Relaxed structures from a DFT study of gaseous Fe(CO); name: carbonyliron

They can include metastable forms and fragments. An ion may have rearranged or come apart. Learned potentials proposed many of the starting structures.

The neutral form of Fe(CO) (1 C, 1 Fe and 1 O atoms, quintet), relaxed in ωB97X-D3(BJ):
3
pbc="F F F"
Fe 0.948 1.306 0.284
C -0.144 -0.198 -0.042
O -0.804 -1.108 -0.242

The cation of Fe(CO) (1 C, 1 Fe and 1 O atoms, charge +1, quartet), relaxed in ωB97X-D3(BJ):
3
pbc="F F F"
Fe 0.916 1.354 0.308
C -0.15 -0.221 -0.049
O -0.766 -1.132 -0.259

The anion of Fe(CO) (1 C, 1 Fe and 1 O atoms, charge -1, quartet), relaxed in ωB97X-D3(BJ):
3
pbc="F F F"
Fe 0.868 1.282 0.293
C -0.111 -0.164 -0.037
O -0.757 -1.118 -0.256
